Relaxed surfaces of Sn5Ca2Sr3YAlO18 (P3)

Miller indices refer to the conventional cell with roughly a = 5.5 Å, c = 15.7 Å. A slab's termination, or an adsorbate's site, needn't be the most stable one. Unless it was free, the lattice is the bulk crystal's, which may come from another functional.

A (0001) slab (1 Al, 2 Ca, 18 O, 5 Sn, 3 Sr and 1 Y atoms), relaxed in r2SCAN with the first 11 atoms held:
30
Lattice="5.5129 0 0 -2.7564 4.7743 0 0 0 30.0404" pbc="T T F"
Sr 2.756 1.591 12.065
Sr 0 3.183 13.129
O 3.783 0.334 14.18
O 1.154 1.331 14.18
O 3.332 3.109 14.18
Sn 0 0 15.198
Sn 2.756 1.591 15.494
O 1.668 0.125 16.508
O 4.57 1.382 16.508
O 2.031 3.267 16.508
Y 0 3.183 17.55
Sr 2.756 1.591 7.819
O 0.614 1.565 8.662
O -1.708 3.46 8.662
O 1.094 4.523 8.662
Sn 0 3.183 9.762
Sn 0 0 9.9
O -0.591 1.635 11.031
O 1.637 3.445 11.031
O -1.045 4.469 11.031
Ca 0 0 18.526
O 0.972 1.925 19.132
O -1.576 2.97 19.132
O 0.603 4.654 19.132
Sn 2.756 1.591 20.259
Al 0 3.183 20.495
O -0.98 1.817 21.331
O 1.673 3.017 21.331
O -0.692 4.715 21.331
Ca 0 0 22.048

A (0001) slab (1 Al, 2 Ca, 18 O, 5 Sn, 3 Sr and 1 Y atoms), relaxed in r2SCAN with the first 12 atoms held:
30
Lattice="5.5129 0 0 -2.7564 4.7743 0 0 0 29.971" pbc="T T F"
Y 0 3.183 12.122
Ca 0 0 13.095
O 0.96 1.928 13.718
O -1.567 2.979 13.718
O 0.607 4.642 13.718
Sn 2.756 1.591 14.725
Al 0 3.183 15.135
O -1.035 1.818 15.946
O 1.7 2.969 15.946
O -0.664 4.762 15.946
Ca 0 0 16.912
Sr 2.756 1.591 17.906
Sr 0 3.183 7.951
O 3.826 0.326 8.682
O 1.126 1.298 8.682
O 3.317 3.15 8.682
Sn 0 0 9.772
Sn 2.756 1.591 9.93
O 1.705 0.11 10.999
O 4.565 1.421 10.999
O 2 3.243 10.999
O 0.555 1.535 18.864
O -1.705 3.526 18.864
O 1.149 4.487 18.864
Sn 0 3.183 19.989
Sn 0 0 20.154
O -0.629 1.623 21.24
O 1.665 3.418 21.24
O -1.036 4.507 21.24
Sr 2.756 1.591 22.112
